Relaxed structures from a DFT study of C2 adsorbed on Mo(111)

They can include metastable forms and reference structures, such as a clean host or a free molecule. Learned potentials proposed many of the starting structures, and made any amorphous part.

A slab (C2Mo84), relaxed in rev-vdW-DF2 with the first 42 atoms held:
86
Lattice="11.7814 0 0 -5.8907 10.203 0 0 0 22.5" pbc="T T F"
Mo 9.257 0.486 6
Mo 1.683 1.943 6
Mo 5.891 3.401 6
Mo -1.683 4.859 6
Mo 2.525 6.316 6
Mo 6.732 7.774 6
Mo -0.841 9.231 6
Mo 6.732 0.972 6.909
Mo -0.841 2.429 6.909
Mo 3.366 3.887 6.909
Mo 7.574 5.344 6.909
Mo 0 6.802 6.909
Mo 4.208 8.26 6.909
Mo -3.366 9.717 6.909
Mo 0 0 7.818
Mo 4.208 1.458 7.818
Mo 8.415 2.915 7.818
Mo 0.842 4.373 7.818
Mo 5.049 5.83 7.818
Mo -2.525 7.288 7.818
Mo 1.683 8.745 7.818
Mo 9.257 0.486 8.727
Mo 1.683 1.943 8.727
Mo 5.891 3.401 8.727
Mo -1.683 4.859 8.727
Mo 2.525 6.316 8.727
Mo 6.732 7.774 8.727
Mo -0.841 9.231 8.727
Mo 6.732 0.972 9.636
Mo -0.841 2.429 9.636
Mo 3.366 3.887 9.636
Mo 7.574 5.344 9.636
Mo 0 6.802 9.636
Mo 4.208 8.26 9.636
Mo -3.366 9.717 9.636
Mo 0 0 10.545
Mo 4.208 1.458 10.545
Mo 8.415 2.915 10.545
Mo 0.842 4.373 10.545
Mo 5.049 5.83 10.545
Mo -2.525 7.288 10.545
Mo 1.683 8.745 10.545
Mo 6.731 7.776 11.438
Mo 9.263 0.479 11.468
Mo 1.684 1.94 11.473
Mo 5.891 3.405 11.464
Mo -1.681 4.86 11.467
Mo 2.522 6.316 11.471
Mo -0.848 9.229 11.463
Mo 6.732 0.966 12.393
Mo -0.844 2.425 12.399
Mo 3.361 3.878 12.404
Mo 7.576 5.339 12.384
Mo 0.008 6.793 12.409
Mo 4.208 8.253 12.403
Mo -3.371 9.71 12.405
Mo 4.209 1.461 13.293
Mo 8.415 2.906 13.286
Mo 0.837 4.367 13.301
Mo 5.04 5.834 13.289
Mo -2.529 7.29 13.293
Mo 1.668 8.742 13.297
Mo 5.892 10.193 13.302
Mo 6.747 7.723 14.192
Mo 9.263 0.486 14.272
Mo 1.672 1.941 14.28
Mo 5.873 3.401 14.273
Mo -1.669 4.867 14.281
Mo 2.521 6.291 14.281
Mo -0.843 9.208 14.265
Mo 6.732 0.965 15.009
Mo -0.858 2.443 15.032
Mo 3.366 3.874 15.035
Mo 7.595 5.273 15.004
Mo -0.001 6.777 15.039
Mo 4.092 8.279 15.075
Mo -3.303 9.801 15.075
Mo 4.242 1.493 15.772
Mo 8.407 2.893 15.756
Mo 0.837 4.355 15.759
Mo 5.127 5.913 15.773
Mo -2.656 7.305 15.778
Mo 1.627 8.762 15.773
Mo 5.907 10.121 15.786
C 5.928 7.92 16.257
C -4.523 8.383 16.261

A slab (C2Mo84), relaxed in rev-vdW-DF2 with the first 42 atoms held:
86
Lattice="11.7814 0 0 -5.8907 10.203 0 0 0 22.5" pbc="T T F"
Mo 9.257 0.486 6
Mo 1.683 1.943 6
Mo 5.891 3.401 6
Mo -1.683 4.859 6
Mo 2.525 6.316 6
Mo 6.732 7.774 6
Mo -0.841 9.231 6
Mo 6.732 0.972 6.909
Mo -0.841 2.429 6.909
Mo 3.366 3.887 6.909
Mo 7.574 5.344 6.909
Mo 0 6.802 6.909
Mo 4.208 8.26 6.909
Mo -3.366 9.717 6.909
Mo 0 0 7.818
Mo 4.208 1.458 7.818
Mo 8.415 2.915 7.818
Mo 0.842 4.373 7.818
Mo 5.049 5.83 7.818
Mo -2.525 7.288 7.818
Mo 1.683 8.745 7.818
Mo 9.257 0.486 8.727
Mo 1.683 1.943 8.727
Mo 5.891 3.401 8.727
Mo -1.683 4.859 8.727
Mo 2.525 6.316 8.727
Mo 6.732 7.774 8.727
Mo -0.841 9.231 8.727
Mo 6.732 0.972 9.636
Mo -0.841 2.429 9.636
Mo 3.366 3.887 9.636
Mo 7.574 5.344 9.636
Mo 0 6.802 9.636
Mo 4.208 8.26 9.636
Mo -3.366 9.717 9.636
Mo 0 0 10.545
Mo 4.208 1.458 10.545
Mo 8.415 2.915 10.545
Mo 0.842 4.373 10.545
Mo 5.049 5.83 10.545
Mo -2.525 7.288 10.545
Mo 1.683 8.745 10.545
Mo -1.685 4.861 11.439
Mo 9.257 0.49 11.464
Mo 1.685 1.945 11.467
Mo 5.888 3.401 11.471
Mo 2.519 6.314 11.463
Mo 6.738 7.767 11.468
Mo -0.841 9.228 11.473
Mo 6.727 0.963 12.404
Mo -0.839 2.424 12.384
Mo 3.374 3.878 12.409
Mo 7.574 5.338 12.403
Mo -0.005 6.796 12.405
Mo 4.207 8.254 12.393
Mo -3.368 9.713 12.4
Mo 4.203 1.452 13.302
Mo 8.406 2.919 13.289
Mo 0.837 4.375 13.293
Mo 5.034 5.827 13.297
Mo -2.524 7.278 13.302
Mo 1.685 8.749 13.293
Mo 5.89 10.195 13.286
Mo -1.669 4.808 14.192
Mo 9.239 0.487 14.274
Mo 1.697 1.952 14.281
Mo 5.887 3.376 14.282
Mo 2.523 6.293 14.265
Mo 6.738 7.775 14.272
Mo -0.852 9.23 14.281
Mo 6.731 0.96 15.035
Mo -0.82 2.358 15.004
Mo 3.365 3.862 15.04
Mo 4.207 8.253 15.009
Mo -3.382 9.732 15.033
Mo 7.459 5.365 15.074
Mo 0.063 6.887 15.075
Mo 4.202 1.441 15.76
Mo 8.492 2.998 15.773
Mo 0.71 4.391 15.778
Mo 4.994 5.848 15.774
Mo -2.508 7.207 15.786
Mo 1.717 8.781 15.772
Mo 5.883 10.181 15.757
C -2.487 5.004 16.257
C -1.157 5.469 16.261
